Relaxed crystal structures

Eu2InN (Cmcm), relaxed in r2SCAN:
{"group": "Cmcm", "cell": {"a": 3.562, "b": 20.164, "c": 5.136}, "sites": [["Eu", "4c", 0, 0.7132, 0.25], ["Eu", "4c", 0, 0.8852, 0.25], ["In", "4c", 0, 0.5404, 0.25], ["N", "4c", 0, 0.2969, 0.25]]}

Eu2InN (R-3m), relaxed in r2SCAN:
{"group": "R-3m", "cell": {"a": 3.613, "c": 25.388}, "sites": [["Eu", "6c", 0, 0, 0.2213], ["In", "3a", 0, 0, 0], ["N", "3b", 0, 0, 0.5]]}

Eu2IrIn (Fm-3m), relaxed in r2SCAN:
{"group": "Fm-3m", "cell": {"a": 7.346}, "sites": [["Eu", "8c", 0.25, 0.25, 0.25], ["In", "4a", 0, 0, 0], ["Ir", "4b", 0.5, 0.5, 0.5]]}

Eu2InC (Cmcm), relaxed in r2SCAN:
{"group": "Cmcm", "cell": {"a": 3.668, "b": 20.638, "c": 5.113}, "sites": [["Eu", "4c", 0, 0.7126, 0.25], ["Eu", "4c", 0, 0.8898, 0.25], ["In", "4c", 0, 0.5396, 0.25], ["C", "4c", 0, 0.3013, 0.25]]}

Eu2InC (P4/mmm), relaxed in r2SCAN:
{"group": "P4/mmm", "cell": {"a": 3.886, "c": 14.265}, "sites": [["Eu", "1c", 0.5, 0.5, 0], ["Eu", "2g", 0, 0, 0.2234], ["Eu", "1b", 0, 0, 0.5], ["In", "2h", 0.5, 0.5, 0.355], ["C", "2g", 0, 0, 0.0451]]}

Eu3In2C2 (I4/mmm), relaxed in r2SCAN:
{"group": "I4/mmm", "cell": {"a": 3.791, "c": 24.651}, "sites": [["Eu", "2b", 0, 0, 0.5], ["Eu", "4e", 0, 0, 0.1287], ["In", "4e", 0, 0, 0.2829], ["C", "4e", 0, 0, 0.0262]]}

Eu2MgIn (Fm-3m), relaxed in r2SCAN:
{"group": "Fm-3m", "cell": {"a": 7.919}, "sites": [["Eu", "8c", 0.25, 0.25, 0.25], ["In", "4a", 0, 0, 0], ["Mg", "4b", 0.5, 0.5, 0.5]]}
